Relaxed surfaces of CsGdF4 (Pnma)

Miller indices refer to the conventional cell with roughly a = 6.4 Å, b = 3.7 Å, c = 16.8 Å. A slab's termination, or an adsorbate's site, needn't be the most stable one. Unless it was free, the lattice is the bulk crystal's, which may come from another functional.

A (015) slab (20 Cs, 80 F and 20 Gd atoms, net moment 140 μB), relaxed in r2SCAN with the first 44 atoms held:
120
Lattice="6.411 0 0 0 25.0156 0 0 0 29.3966" pbc="T T F"
F 5.58 11.41 12.378
F 4.037 23.918 12.378
F 0.756 9.119 12.611
F 2.449 21.627 12.611
Cs 1.48 4.283 12.795
Cs 1.725 16.79 12.795
F 2.496 7.122 13.168
F 0.709 19.63 13.168
F 3.183 9.875 13.446
F 0.022 22.383 13.446
F 3.228 12.391 13.461
F 6.389 24.898 13.461
F 5.702 2.636 13.739
F 3.915 15.144 13.739
Cs 4.686 5.476 14.113
Cs 4.93 17.983 14.113
F 3.962 0.639 14.296
F 5.655 13.147 14.296
F 0.831 10.856 14.529
F 2.374 23.364 14.529
Gd 1.592 8.488 14.676
Gd 4.819 11.029 14.72
Gd 1.614 20.995 14.676
Gd 4.797 23.537 14.72
F 5.58 8.661 14.867
F 4.037 21.168 14.867
F 0.756 6.37 15.1
F 2.449 18.878 15.1
Cs 1.48 1.533 15.284
Cs 1.725 14.041 15.284
F 2.496 4.373 15.658
F 0.709 16.881 15.658
F 3.183 7.126 15.935
F 0.022 19.634 15.935
F 3.228 9.641 15.95
F 6.389 22.149 15.95
F 3.915 12.394 16.228
F 5.702 24.902 16.228
Cs 4.686 2.726 16.602
Cs 4.93 15.234 16.602
F 5.655 10.397 16.786
F 3.962 22.905 16.786
F 0.831 8.106 17.018
F 2.374 20.614 17.018
F 5.272 4.655 7.984
F 4.344 17.162 7.984
F 0.821 0.762 8.106
F 2.385 13.27 8.106
Cs 1.295 6.037 8.5
Cs 1.91 18.545 8.5
Cs 4.459 11.402 8.785
Cs 5.158 23.91 8.785
F 2.45 3.412 9.153
F 0.756 15.92 9.153
Gd 1.732 1.412 9.894
Gd 4.593 4.019 9.912
Gd 1.474 13.92 9.894
Gd 5.024 16.527 9.912
F 4.087 1.55 9.994
F 5.53 14.057 9.994
F 0.705 11.807 10.097
F 2.501 24.314 10.097
F 3.317 5.71 10.378
F 6.299 18.218 10.378
F 2.672 10.007 10.629
F 0.534 22.514 10.629
F 6.405 2.701 10.708
F 3.212 15.209 10.708
F 6.02 5.458 10.797
F 3.596 17.966 10.797
F 0.054 0.163 10.963
F 3.151 12.671 10.963
Cs 4.607 8.147 11.485
Cs 5.009 20.655 11.485
F 3.93 3.285 11.967
F 5.687 15.793 11.967
F 2.359 1.031 12.127
F 0.846 13.539 12.127
Gd 1.602 11.14 12.171
Gd 1.603 23.648 12.171
Gd 4.81 1.188 12.293
Gd 4.807 13.696 12.293
Gd 1.604 5.82 17.103
Gd 1.601 18.328 17.103
Gd 4.809 8.377 17.226
Gd 4.808 20.884 17.226
F 5.564 5.977 17.27
F 4.052 18.485 17.27
F 0.724 3.724 17.43
F 2.481 16.232 17.43
Cs 1.804 11.369 17.911
Cs 1.402 23.877 17.911
F 3.26 6.845 18.433
F 6.357 19.353 18.433
F 2.815 1.551 18.6
F 0.391 14.058 18.6
F 3.199 4.307 18.689
F 0.006 16.815 18.689
F 3.739 9.51 18.767
F 5.877 22.018 18.767
F 0.111 1.298 19.018
F 3.094 13.806 19.018
F 5.706 7.71 19.3
F 3.91 20.218 19.3
F 0.881 5.459 19.402
F 2.324 17.967 19.402
Gd 1.387 2.99 19.485
Gd 4.937 5.597 19.502
Gd 1.818 15.497 19.485
Gd 4.679 18.105 19.502
F 5.655 3.597 20.243
F 3.961 16.105 20.243
Cs 1.952 8.114 20.611
Cs 1.253 20.622 20.611
Cs 4.501 0.971 20.896
Cs 5.116 13.479 20.896
F 4.026 6.246 21.291
F 5.59 18.754 21.291
F 2.067 2.354 21.413
F 1.139 14.862 21.413

A (013) slab (16 Cs, 64 F and 16 Gd atoms, net moment 112 μB), relaxed in r2SCAN:
96
Lattice="6.411 0 0 0 20.1414 0 0 0 28.1392" pbc="T T F"
Cs 1.232 4.246 7.011
Cs 1.974 14.317 7.011
F 4.278 3.932 7.281
F 5.338 14.002 7.281
F 6.408 1.929 8.27
F 3.208 12 8.27
F 2.015 9.478 8.353
F 1.19 19.549 8.353
F 2.438 2.851 9.135
F 0.767 12.922 9.135
Gd 4.739 3.045 9.223
Gd 4.878 13.116 9.223
Cs 4.592 8.021 9.476
Cs 5.025 18.092 9.476
F 5.752 4.957 9.577
F 3.865 15.028 9.577
Gd 1.571 0.828 9.863
Gd 1.634 10.899 9.863
F 4.014 0.928 9.967
F 5.602 10.999 9.967
F 0.739 8.934 10.726
F 2.466 19.004 10.726
F 6.358 2.275 10.801
F 3.258 12.346 10.801
F 3.225 9.891 11.233
F 6.391 19.962 11.233
F 3.966 3.237 11.375
F 5.65 13.308 11.375
Cs 1.431 4.577 11.71
F 2.691 7.245 11.661
Cs 1.775 14.648 11.71
F 0.515 17.316 11.661
F 2.354 1.037 12.177
F 0.851 11.108 12.177
Gd 4.779 1.249 12.337
Gd 4.838 11.32 12.337
Gd 1.615 8.819 12.796
Gd 1.591 18.889 12.796
F 5.575 9.107 13.014
F 4.042 19.178 13.014
Cs 4.672 5.758 13.059
Cs 4.945 15.828 13.059
F 5.701 2.962 13.413
F 3.916 13.033 13.413
F 0.791 6.85 13.632
F 2.414 16.921 13.632
F 6.386 0.202 13.738
F 3.23 10.272 13.738
F 3.181 7.82 14.401
F 0.025 17.891 14.401
F 3.997 1.171 14.507
F 5.62 11.242 14.507
F 2.495 5.059 14.726
F 0.71 15.13 14.726
Cs 1.466 2.264 15.08
F 0.836 8.986 15.125
Cs 1.739 12.335 15.08
F 2.369 19.056 15.125
Gd 4.796 9.274 15.343
Gd 4.82 19.345 15.343
Gd 1.573 6.772 15.803
Gd 1.632 16.843 15.803
F 5.56 6.985 15.962
F 4.057 17.055 15.962
Cs 4.636 3.444 16.429
Cs 4.98 13.515 16.429
F 5.896 0.777 16.478
F 3.72 10.848 16.478
F 0.761 4.785 16.764
F 2.445 14.856 16.764
F 3.185 8.201 16.906
F 0.02 18.272 16.906
F 3.153 5.747 17.338
F 0.053 15.818 17.338
F 5.671 9.159 17.413
F 3.945 19.23 17.413
F 0.809 7.094 18.173
F 2.397 17.164 18.173
Gd 4.777 7.194 18.276
Gd 4.84 17.264 18.276
F 2.546 3.064 18.563
F 0.659 13.135 18.563
Cs 1.386 0 18.663
Cs 1.819 10.071 18.663
Gd 1.533 4.977 18.917
Gd 1.672 15.047 18.917
F 5.644 5.17 19.004
F 3.973 15.241 19.004
F 4.396 8.614 19.786
F 5.221 18.685 19.786
F 3.203 6.093 19.87
F 0.003 16.163 19.87
F 1.073 4.09 20.858
F 2.133 14.161 20.858
Cs 4.437 3.775 21.129
Cs 5.179 13.846 21.129

A (211) slab (20 Cs, 80 F and 20 Gd atoms, net moment 140 μB), relaxed in r2SCAN with the first 46 atoms held:
120
Lattice="9.8044 0 0 2.8062 16.9633 0 0 0 28.2727" pbc="T T F"
F 2.254 0.435 11.965
F 4.695 1.787 12.149
F 7.236 2.69 12.384
Gd 1.742 7.363 12.368
F 4.186 7.383 12.362
Gd 3.16 15.842 12.384
F 10.521 15.86 12.396
F 2.334 5.252 12.754
F 9.597 6.184 12.784
Cs 10.071 3.028 12.882
F 7.156 7.533 12.991
Cs 5.169 4.787 13.136
Cs 11.634 11.483 13.065
F 9.646 8.737 13.21
Cs 6.732 13.242 13.319
F 7.205 10.086 13.417
F 4.664 11.018 13.446
Gd 3.838 0.428 13.816
F 6.282 0.41 13.805
F 2.812 8.887 13.839
Gd 5.256 8.907 13.833
F 9.567 13.58 13.816
F 12.107 14.482 14.052
F 4.744 15.835 14.235
F 9.252 0.088 14.366
F 1.889 1.441 14.549
F 4.43 2.343 14.784
F 1.38 7.036 14.762
Gd 8.741 7.016 14.768
F 7.714 15.513 14.796
Gd 10.158 15.495 14.785
F 9.332 4.905 15.155
F 6.791 5.837 15.184
Cs 7.265 2.681 15.282
F 4.35 7.186 15.391
Cs 2.363 4.44 15.536
Cs 8.828 11.136 15.465
F 6.84 8.39 15.61
Cs 3.926 12.895 15.719
F 4.399 9.739 15.817
F 1.858 10.671 15.847
Gd 1.032 0.081 16.217
F 3.476 0.063 16.205
F 9.81 8.54 16.239
Gd 2.45 8.56 16.233
F 6.76 13.233 16.217
Cs 7.485 10.306 7.41
F 9.245 0.194 7.506
F 9.844 8.615 7.745
Cs 2.818 14.233 7.861
Cs 1.11 6.079 7.968
F 5.364 15.309 8.205
F 9.894 11.394 8.267
F 2.855 8.242 8.427
F 5.219 9.445 8.707
F 2.699 11.39 8.86
Gd 11.094 9.776 9.147
F 2.239 1.146 9.156
Gd 9.796 1.186 9.26
F 10.192 3.372 9.387
F 7.614 1.723 9.672
F 5.17 5.792 9.698
F 5.201 0.285 9.784
F 7.067 7.77 10.026
Gd 4.545 7.893 10.026
F 7.048 14.18 10.038
F 3.51 16.161 10.038
Cs 3.39 3.536 10.107
Gd 6.038 16.102 10.092
F 7.532 10.887 10.343
Cs 7.894 5.058 10.382
F 2.583 6.507 10.412
Cs 4.912 12.004 10.403
Cs 9.591 13.354 10.461
F 9.974 7.913 10.593
F 2.696 9.142 10.975
F 9.98 10.447 11.011
F 2.511 14.005 11.317
F 9.139 0.78 11.449
Gd 6.595 0.738 11.527
Gd 8.068 9.135 11.483
F 5.623 9.272 11.545
F 5.031 14.79 11.693
F 7.556 16.14 12.059
F 9.367 14.092 16.537
F 9.266 16.724 16.529
F 11.789 15.531 16.63
F 8.961 1.156 16.92
F 8.387 6.583 17.077
Gd 5.91 6.658 17.1
F 4.859 15.155 17.129
Gd 7.418 15.152 17.081
F 1.631 1.999 17.205
F 1.435 6.75 17.487
F 6.5 4.692 17.703
F 4.035 5.486 17.869
F 3.995 7.995 17.95
Cs 4.31 2.522 18.144
F 1.543 9.163 18.35
Gd 9.292 8.135 18.397
F 6.866 1.723 18.512
Cs 9.136 3.706 18.457
F 8.607 10.18 18.509
Gd 10.75 16.798 18.489
Cs 5.629 10.506 18.643
F 3.557 16.795 18.578
F 6.987 7.864 18.718
Cs 10.634 12.323 18.711
F 8.785 15.694 18.832
F 3.742 12.678 18.903
F 6.386 14.328 18.972
Gd 4.191 14.777 19.313
Gd 2.685 6.487 19.395
F 11.735 14.871 19.465
F 2.192 4.433 19.852
F 10.323 7.031 20.008
F 8.671 0.824 20.286
F 3.844 7.294 20.898
Cs 1.359 1.495 21.129
F 4.662 15.665 21.167

A (111) slab (16 Cs, 64 F and 16 Gd atoms, net moment 112 μB), relaxed in r2SCAN with the first 36 atoms held:
96
Lattice="7.4065 0 0 1.8573 17.0932 0 0 0 28.9027" pbc="T T F"
F 6.923 0.686 12.235
Cs 5.449 5.007 12.193
Cs 6.589 13.531 12.313
Gd 1.842 7.393 12.706
Gd 2.79 15.937 12.717
F 2.625 5.31 12.769
Gd 4.617 0.553 13.033
Gd 5.564 9.098 13.043
F 4.782 11.181 12.981
Cs 0.817 2.96 13.436
F 7.89 15.804 13.515
Cs 1.957 11.483 13.556
F 7.597 6.082 13.664
F 3.258 8.927 13.834
F 5.4 2.466 13.859
F 4.887 15.962 13.957
F 7.662 8.617 14.187
F 2.965 1.418 14.406
F 2.584 14.47 14.497
F 5.294 7.271 14.716
F 2.52 17.018 14.946
F 7.556 13.421 15.043
F 2.291 6.961 15.069
F 5.359 9.805 15.239
Cs 3.592 4.404 15.346
F 5.065 0.083 15.388
Cs 4.732 12.928 15.467
F 0.768 4.707 15.922
Gd 7.391 6.79 15.859
Gd 8.339 15.334 15.87
F 2.924 10.578 16.134
Gd 3.707 8.495 16.197
Gd 4.617 17.043 16.186
Cs 6.366 2.357 16.589
Cs 7.507 10.88 16.71
F 6.033 15.202 16.668
F 6.197 2.82 8.414
Cs 7.079 5.637 8.542
F 1.869 8.831 8.638
F 4.964 14.948 8.584
F 4.868 0.324 8.78
F 5.897 8.341 8.804
Cs 7.854 14.118 8.806
F 6.326 11.291 8.908
F 1.564 1.281 9.011
F 4.36 6.11 9.188
Gd 3.706 8.109 9.745
Cs 2.879 3.73 9.772
Gd 4.789 16.71 9.782
Gd 6.669 1.329 9.888
Gd 7.458 9.746 9.929
F 1.33 11.529 9.878
Cs 3.921 12.385 10.032
F 2.368 16.417 10.189
F 2.014 6.689 10.47
F 7.51 3.207 10.721
F 5.013 9.638 10.787
F 4.8 1.953 11.126
F 6.643 16.364 11.108
F 2.159 9.178 11.232
F 4.37 15.069 11.321
F 7.113 7.909 11.577
F 1.942 14.121 11.801
F 2.461 0.571 11.865
F 4.18 7.497 11.907
F 7.155 10.477 12.051
F 5.801 5.41 16.852
F 1.369 8.39 16.995
F 3.088 15.316 17.038
F 3.607 1.766 17.101
F 5.842 7.978 17.326
F 1.18 0.818 17.582
F 3.39 6.709 17.671
F 8.156 13.934 17.777
F 8.17 16.616 17.795
F 7.943 6.25 18.116
F 5.446 12.68 18.181
F 3.535 9.198 18.432
F 5.038 16.564 18.713
Cs 1.629 3.502 18.871
F 4.219 4.358 19.024
Gd 5.498 6.141 18.974
Gd 6.287 14.558 19.015
Cs 2.67 12.158 19.131
Gd 2.618 16.271 19.121
Gd 1.843 7.778 19.158
F 1.189 9.777 19.715
F 3.985 14.606 19.892
F 6.63 4.596 19.995
Cs 5.102 1.769 20.096
F 7.058 7.546 20.099
F 8.088 15.564 20.123
F 0.586 0.94 20.318
F 3.681 7.056 20.264
Cs 5.877 10.25 20.36
F 6.758 13.068 20.488

A (016) slab (20 Cs, 80 F and 20 Gd atoms, net moment 140 μB), relaxed in r2SCAN with the first 50 atoms held:
120
Lattice="6.411 0 0 0 27.8765 0 0 0 29.9501" pbc="T T F"
F 0.709 22.427 12.658
F 3.915 17.907 12.825
Cs 1.48 4.213 13.149
Gd 1.592 11.194 13.164
F 0.831 13.566 13.229
F 5.655 15.869 13.202
F 0.022 25.144 13.18
F 0.756 9.047 13.398
F 5.58 11.349 13.37
Gd 4.819 13.721 13.435
F 6.389 27.648 13.419
Cs 4.93 20.702 13.451
F 2.496 7.008 13.774
F 5.702 2.489 13.942
F 3.962 0.45 14.319
F 3.183 9.726 14.297
Cs 1.725 16.671 14.266
Gd 1.614 23.652 14.281
F 2.374 26.024 14.346
F 3.228 12.229 14.536
F 2.449 21.505 14.514
F 4.037 23.807 14.487
Cs 4.686 5.284 14.568
Gd 4.797 26.179 14.552
F 0.709 19.466 14.891
F 3.915 14.946 15.059
Cs 1.48 1.252 15.382
Gd 1.592 8.233 15.398
F 5.655 12.908 15.436
F 0.022 22.183 15.414
F 0.831 10.605 15.463
F 0.756 6.086 15.631
F 5.58 8.389 15.604
Gd 4.819 10.761 15.669
Cs 4.93 17.742 15.685
F 6.389 24.687 15.653
F 2.496 4.048 16.008
F 5.702 27.404 16.176
F 3.183 6.765 16.531
Cs 1.725 13.71 16.499
Gd 1.614 20.691 16.515
F 2.374 23.063 16.58
F 3.962 25.366 16.553
F 2.449 18.544 16.748
F 4.037 20.846 16.721
Cs 4.686 2.323 16.801
F 3.228 9.268 16.77
Gd 4.797 23.218 16.786
F 0.709 16.505 17.125
F 3.915 11.986 17.293
F 0.956 1.129 8.161
F 6.009 4.225 8.597
Cs 5.165 27.198 8.61
F 2.327 13.606 9.237
Cs 1.185 6.502 9.305
F 3.957 6.253 9.725
F 3.499 16.906 9.7
Cs 4.447 11.722 9.773
F 2.408 3.859 9.87
Gd 1.707 1.694 10.04
F 4.063 1.81 10.077
F 2.514 27.433 10.07
Gd 4.664 4.233 10.236
F 0.519 25.563 10.407
Cs 1.975 19.117 10.724
F 0.056 0.288 10.947
F 0.766 16.352 10.872
F 5.605 18.8 10.874
F 6.372 2.783 11.098
F 0.709 12.049 11.143
Gd 1.492 14.187 11.076
F 5.539 14.29 11.112
Cs 5.031 23.741 11.163
Gd 4.934 16.735 11.255
F 2.637 10.17 11.533
F 5.854 5.539 11.566
Gd 1.619 26.552 12.029
F 3.156 12.792 12.063
F 3.221 15.29 12.129
F 2.374 1.075 12.212
F 3.95 3.36 12.224
Cs 4.611 8.274 12.182
F 2.47 24.473 12.248
F 4.066 26.768 12.261
Gd 4.816 1.21 12.367
Gd 1.61 5.326 17.583
F 0.744 3.176 17.726
F 5.579 5.461 17.738
F 0.86 7.644 17.689
F 5.675 9.94 17.702
F 0.016 19.123 17.821
Cs 1.405 26.139 17.768
Gd 4.825 7.861 17.921
F 6.361 21.621 17.888
F 2.649 0.997 18.384
F 5.842 24.242 18.417
Gd 1.728 17.678 18.695
Cs 1.826 10.672 18.787
F 2.334 20.123 18.839
F 3.914 22.363 18.807
F 3.167 3.753 18.852
Gd 4.698 20.226 18.874
F 3.262 6.248 19.003
F 2.399 15.612 19.077
F 3.971 18.061 19.078
Cs 5.181 15.295 19.227
F 3.724 8.85 19.543
Gd 1.459 2.303 19.714
F 0.857 4.726 19.873
Gd 4.912 4.842 19.91
F 5.72 6.98 19.88
F 5.613 2.677 20.08
F 0.751 0.284 20.225
F 0.294 17.507 20.25
Cs 1.242 22.69 20.177
Cs 4.391 0.034 20.645
F 5.532 20.806 20.713
Cs 1.96 7.215 21.34
F 2.804 2.311 21.353
F 4.161 5.407 21.789

A (102) slab (12 Cs, 48 F and 12 Gd atoms, net moment 84 μB), relaxed in r2SCAN:
72
Lattice="3.709 0 0 0 21.1251 0 0 0 31.0861" pbc="T T F"
F 2.842 8.184 8.467
Cs 0.988 15.21 8.492
F 0.988 19.535 8.535
Cs 2.842 4.837 8.557
F 2.842 17.352 9.129
F 0.988 2.83 9.269
F 2.842 10.453 9.584
Gd 0.988 8.82 9.792
F 0.988 12.513 9.804
Gd 2.842 19.487 9.798
F 2.842 0.685 9.931
F 0.988 6.611 10.043
F 2.842 14.354 10.557
F 0.988 20.363 11.007
Gd 0.988 1.701 11.135
F 2.842 8.351 11.132
Gd 2.842 12.164 11.139
F 2.842 3.072 11.179
F 0.988 10.503 11.542
F 2.842 18.346 11.68
Cs 0.988 15.993 12.114
Cs 2.842 5.596 12.315
F 0.988 13.157 12.412
F 2.842 0.954 12.669
F 0.988 2.937 13.254
F 2.842 11.85 13.514
Cs 0.988 19.382 13.677
Cs 2.842 8.959 13.829
F 0.988 6.618 14.325
F 2.842 14.432 14.479
F 0.988 0.828 14.769
Gd 2.842 2.221 14.752
Gd 0.988 12.795 14.773
F 0.988 16.463 14.906
F 2.842 4.578 15.025
F 0.988 10.64 15.304
F 2.842 18.258 15.735
F 0.988 3.195 16.013
F 2.842 12.436 16.133
Gd 0.988 5.552 16.286
F 2.842 6.945 16.27
Gd 2.842 16.104 16.266
F 0.988 14.467 16.56
F 2.842 1.155 16.714
Cs 0.988 19.94 17.209
Cs 2.842 9.517 17.361
F 0.988 17.049 17.524
F 2.842 4.836 17.785
F 0.988 6.819 18.369
F 2.842 15.742 18.627
Cs 0.988 2.177 18.723
Cs 2.842 12.905 18.924
F 0.988 10.553 19.359
F 2.842 18.396 19.496
F 0.988 4.702 19.86
Gd 2.842 6.072 19.904
Gd 0.988 16.735 19.899
F 0.988 20.547 19.907
F 2.842 8.535 20.032
F 0.988 14.544 20.482
F 2.842 1.162 20.996
F 0.988 7.089 21.108
Gd 0.988 9.411 21.241
F 2.842 16.386 21.235
Gd 2.842 20.078 21.247
F 0.988 18.446 21.455
F 2.842 4.944 21.77
F 0.988 11.546 21.909
Cs 0.988 2.936 22.482
F 2.842 9.363 22.504
Cs 2.842 13.689 22.546
F 0.988 20.714 22.571

A (001) slab (4 Cs, 16 F and 4 Gd atoms, net moment 28 μB), relaxed in r2SCAN:
24
Lattice="3.709 0 0 0 6.411 0 0 0 31.3915" pbc="T T F"
Cs 0.927 4.639 8.252
F 2.782 2.62 8.665
F 0.927 0.746 9.513
Gd 2.782 1.588 10.609
F 0.927 3.19 10.659
F 2.782 5.552 10.856
F 0.927 0.816 12.098
F 2.782 3.219 12.351
Gd 0.927 4.811 12.371
F 2.782 5.651 13.464
F 0.927 3.915 14.408
Cs 2.782 1.718 14.802
Cs 2.782 4.924 16.589
F 0.927 0.709 16.983
F 2.782 2.446 17.928
F 2.782 0.014 19.04
Gd 0.927 1.606 19.02
F 0.927 4.021 19.293
F 2.782 2.347 20.536
F 0.927 6.395 20.733
Gd 2.782 4.793 20.782
F 0.927 3.952 21.879
F 2.782 5.826 22.727
Cs 0.927 1.433 23.139

A (012) slab (16 Cs, 64 F and 16 Gd atoms, net moment 112 μB), relaxed in r2SCAN with the first 38 atoms held:
96
Lattice="6.411 0 0 0 18.3547 0 0 0 30.6005" pbc="T T F"
F 4.037 17.421 12.509
F 0.831 9.362 13.003
F 6.389 0.402 13.099
Gd 4.819 9.598 13.107
Cs 4.93 14.204 13.115
F 2.496 5.398 13.279
F 3.962 1.433 13.554
F 2.449 15.423 13.653
F 3.915 11.458 13.929
Cs 1.48 2.652 14.093
Gd 1.592 7.258 14.101
F 0.022 16.453 14.109
F 5.58 7.494 14.205
F 2.374 17.79 14.699
Cs 4.686 4.277 14.811
F 3.228 8.83 14.795
Gd 4.797 18.025 14.803
F 0.709 13.826 14.975
F 0.756 5.496 15.35
F 5.655 9.861 15.251
F 5.702 1.531 15.625
F 3.183 6.527 15.805
Cs 1.725 11.079 15.789
Gd 1.614 15.686 15.797
F 4.037 15.922 15.901
F 0.831 7.863 16.395
Gd 4.819 8.099 16.5
Cs 4.93 12.705 16.508
F 6.389 17.258 16.492
F 2.496 3.899 16.671
F 3.962 18.289 16.947
F 2.449 13.924 17.046
F 3.915 9.959 17.322
Cs 1.48 1.153 17.485
Gd 1.592 5.759 17.493
F 0.022 14.955 17.501
F 5.58 5.995 17.598
F 2.374 16.291 18.092
Cs 1.922 11.504 7.292
F 5.295 11.313 7.685
F 1.159 17.021 7.812
F 1.155 1.965 8.374
F 3.17 9.543 9.05
Gd 1.874 0.135 9.162
Cs 5.142 15.84 9.222
F 4.083 0.351 9.316
F 1.99 7.076 9.572
F 0.737 10.616 9.711
Gd 4.846 10.828 9.757
F 3.853 12.767 9.8
Cs 1.344 4.231 9.97
F 2.486 16.648 10.402
F 3.769 2.953 10.548
F 0.072 18.201 10.537
Gd 1.609 8.771 10.801
F 5.571 8.869 10.874
Cs 4.557 5.788 11.179
F 2.347 0.794 11.398
Gd 4.724 1.179 11.435
F 3.226 10.351 11.467
F 0.434 15.484 11.56
F 5.635 11.396 11.845
F 6.029 2.918 11.896
F 0.75 6.973 11.982
Cs 1.767 12.825 11.971
F 3.192 8.007 12.368
Gd 1.594 17.164 12.443
F 3.219 7.35 18.233
Gd 4.817 16.547 18.157
Cs 4.644 2.532 18.63
F 5.661 8.384 18.618
F 0.382 12.439 18.704
F 0.776 3.961 18.756
F 5.977 18.227 19.041
F 3.185 5.006 19.133
Gd 1.687 14.177 19.165
F 4.064 14.563 19.203
Cs 1.854 9.569 19.421
F 0.84 6.488 19.726
Gd 4.802 6.586 19.8
F 2.642 12.404 20.053
F 6.338 15.51 20.063
F 3.925 17.064 20.198
Cs 5.066 11.125 20.631
F 2.558 2.59 20.8
Gd 1.565 4.528 20.844
F 5.674 4.741 20.89
F 4.421 8.281 21.029
F 2.328 15.005 21.285
Gd 4.537 15.222 21.438
Cs 1.269 17.871 21.378
F 3.241 5.814 21.551
F 5.256 13.392 22.227
F 5.251 16.69 22.789
F 1.116 4.044 22.915
Cs 4.489 3.853 23.308

A (112) slab (16 Cs, 64 F and 16 Gd atoms, net moment 112 μB), relaxed in r2SCAN with the first 42 atoms held:
96
Lattice="7.4065 0 0 -3.6919 17.9749 0 0 0 30.0411" pbc="T T F"
F 6.923 0.511 12.541
F 5.116 9.49 12.562
Cs 3.815 12.056 12.738
Gd -2.759 16.588 12.693
F 2.112 9.123 12.855
F -0.255 7.705 13.14
Gd 4.617 0.24 13.303
Cs 5.449 4.772 13.258
F 4.148 7.338 13.434
F 2.341 16.317 13.455
F 2.625 4.969 13.878
F -0.662 16.395 13.918
Cs 0.817 2.539 14.122
F -0.19 10.108 14.1
Gd 1.842 7.031 14.182
F -2.965 14.831 14.187
F 5.4 1.978 14.453
F 2.007 13.703 14.542
F 2.965 0.85 14.807
Gd 5.564 8.65 14.813
F 0.19 5.573 14.895
Cs -0.817 13.143 14.872
F 4.782 10.712 15.116
F -3.03 17.261 15.076
F 1.374 17.339 15.54
F 3.258 8.343 15.561
Cs 1.957 10.909 15.736
Gd 2.79 15.441 15.691
F 0.255 7.976 15.854
F 5.294 6.558 16.139
Cs 3.592 3.626 16.257
Gd -0.932 17.068 16.302
F 2.291 6.191 16.432
F 0.484 15.171 16.453
F 0.768 3.823 16.877
F -2.52 15.248 16.917
Cs 6.366 1.392 17.121
F 5.359 8.962 17.098
Gd -0.015 5.884 17.18
F 2.584 13.684 17.186
F 3.542 0.832 17.451
F 0.15 12.556 17.54
F -1.894 17.101 8.029
Cs 3.426 15.34 8.608
F 0.691 16.29 8.894
F 4.678 1.376 9.177
F 1.293 1.596 9.549
Gd -0.741 17.717 9.703
Cs -0.092 6.341 9.871
F 1.824 8.664 10.218
Gd 6.55 1.299 10.443
F -1.483 8.798 10.352
F 4.488 6.32 10.549
F -3.294 17.394 10.477
Cs 2.799 3.723 10.707
F -0.252 3.375 10.993
F -1.176 16.022 11.123
F 1.262 17.583 11.125
F 1.601 11.234 11.173
Gd 3.698 8.188 11.314
Cs 0.965 14.276 11.514
F 3.824 14.884 11.54
Gd 0.066 9.843 11.814
F 4.878 2.093 11.86
F 2.086 6.637 11.911
F -0.884 11.783 11.892
F 2.513 0.474 12.093
Gd 3.729 7.529 17.78
F -2.54 17.692 17.81
F 5.748 4.35 17.884
F 2.547 16.284 17.897
F 2.914 9.559 18.07
Cs 4.71 11.822 18.101
F 1.32 7.278 18.574
Gd 0.859 14.282 18.668
F -0.455 16.275 18.694
F 5.786 6.762 18.896
F 3.391 5.442 18.97
Gd -2.879 15.852 19.106
F 0.527 4.956 19.29
Cs 0.544 10.032 19.426
Cs 1.714 2.118 19.46
F -1.497 14.113 19.483
F 2.703 14.896 19.991
F 6.48 2.69 20.14
Gd 5.445 4.621 20.097
F 3.414 7.854 20.07
F 1.07 12.705 20.103
Cs 5.086 0.201 20.533
F 3.975 3.11 20.647
Gd 1.822 6.275 20.577
F -3.066 17.403 20.578
F -0.429 5.564 21.536
F 3.743 5.671 21.619
F 0.96 7.991 21.56
Cs 5.493 7.937 22.131

A (113) slab (16 Cs, 64 F and 16 Gd atoms, net moment 112 μB), relaxed in r2SCAN with the first 36 atoms held:
96
Lattice="7.4065 0 0 -1.8346 19.3554 0 0 0 28.7502" pbc="T T F"
F 2.52 0.338 12.23
F 4.822 1.925 12.206
Gd 3.699 8.128 12.546
Gd -0.902 17.8 12.555
F 6.923 0.343 12.7
F 1.667 11.181 12.941
F 2.048 6.577 13.024
F 4.198 17.415 13.266
Gd 0.015 9.63 13.42
Gd 2.782 19.313 13.41
F 1.195 17.42 13.736
F -1.108 15.833 13.759
F 3.864 14.664 13.935
F -0.768 11.62 14.039
Cs 5.449 4.442 14.068
F 5.116 9.211 14.111
Cs 1.04 14.059 14.174
F 2.112 8.803 14.344
F -0.255 7.358 14.406
Cs 0.817 2.102 14.576
F 4.148 6.95 14.639
F 2.625 4.541 14.711
Cs 3.815 11.718 14.682
F 5.4 1.497 14.815
F 2.965 0.327 14.991
F -1.172 18.096 15.014
Gd 1.842 6.53 15.33
Gd 4.647 16.203 15.34
F 3.231 18.101 15.484
F -0.19 9.583 15.726
F 0.19 4.98 15.809
F 2.341 15.817 16.051
Gd 5.564 8.033 16.205
Gd 0.925 17.716 16.195
F 4.442 14.235 16.544
F -0.662 15.822 16.52
Cs 2.158 8.448 7.972
F -0.039 19.035 8.011
Cs 5.271 17.219 8.283
F 4.33 10.269 8.401
F 2.522 18.048 8.739
F -0.635 8.023 8.913
F 0.554 10.571 9.099
F 4.691 1.665 9.462
Gd 2.95 0.009 9.767
F 1.286 1.868 9.891
Gd 5.741 9.658 9.875
F 3.468 12.637 10.072
F 4.028 8.141 10.202
F -1.426 18.916 10.476
Gd 6.546 1.388 10.73
Gd 1.913 11.325 10.752
F 0.659 17.462 10.894
Cs -0.17 6.099 10.993
Cs 2.812 15.772 11.02
F 5.662 16.317 11.123
F 3.129 18.962 11.139
F 1.066 13.266 11.194
F -0.46 10.854 11.412
Cs 2.8 3.763 11.478
F 4 10.342 11.537
F 1.612 8.973 11.587
F -0.232 3.268 11.715
Cs 5.662 13.52 11.757
F 6.071 8.491 11.874
F 4.532 6.166 11.957
F 4.731 9.994 16.794
F 3.193 7.669 16.876
Cs 3.601 2.641 16.994
F 2.09 12.892 17.036
F 5.264 5.818 17.213
F 0.245 7.187 17.164
F 2.317 5.306 17.339
Cs -0.942 12.398 17.272
F 0.791 2.894 17.556
F 4.3 16.553 17.611
F 1.767 19.199 17.627
Cs 6.452 0.389 17.73
Cs 2.027 10.061 17.757
F -0.636 18.054 17.856
Gd -0.056 4.835 17.998
Gd 2.718 14.773 18.02
F 1.449 16.6 18.275
F 5.236 8.019 18.548
F 5.796 3.523 18.678
Gd 3.523 6.503 18.875
F 0.571 14.292 18.859
Gd -1.093 16.151 18.983
F 4.573 14.495 19.289
F 1.304 5.589 19.651
F 2.492 8.137 19.837
F 4.907 17.468 20.011
F 4.934 5.891 20.349
Cs 2.158 18.296 20.467
F 0.062 16.481 20.74
Cs -0.301 7.713 20.778
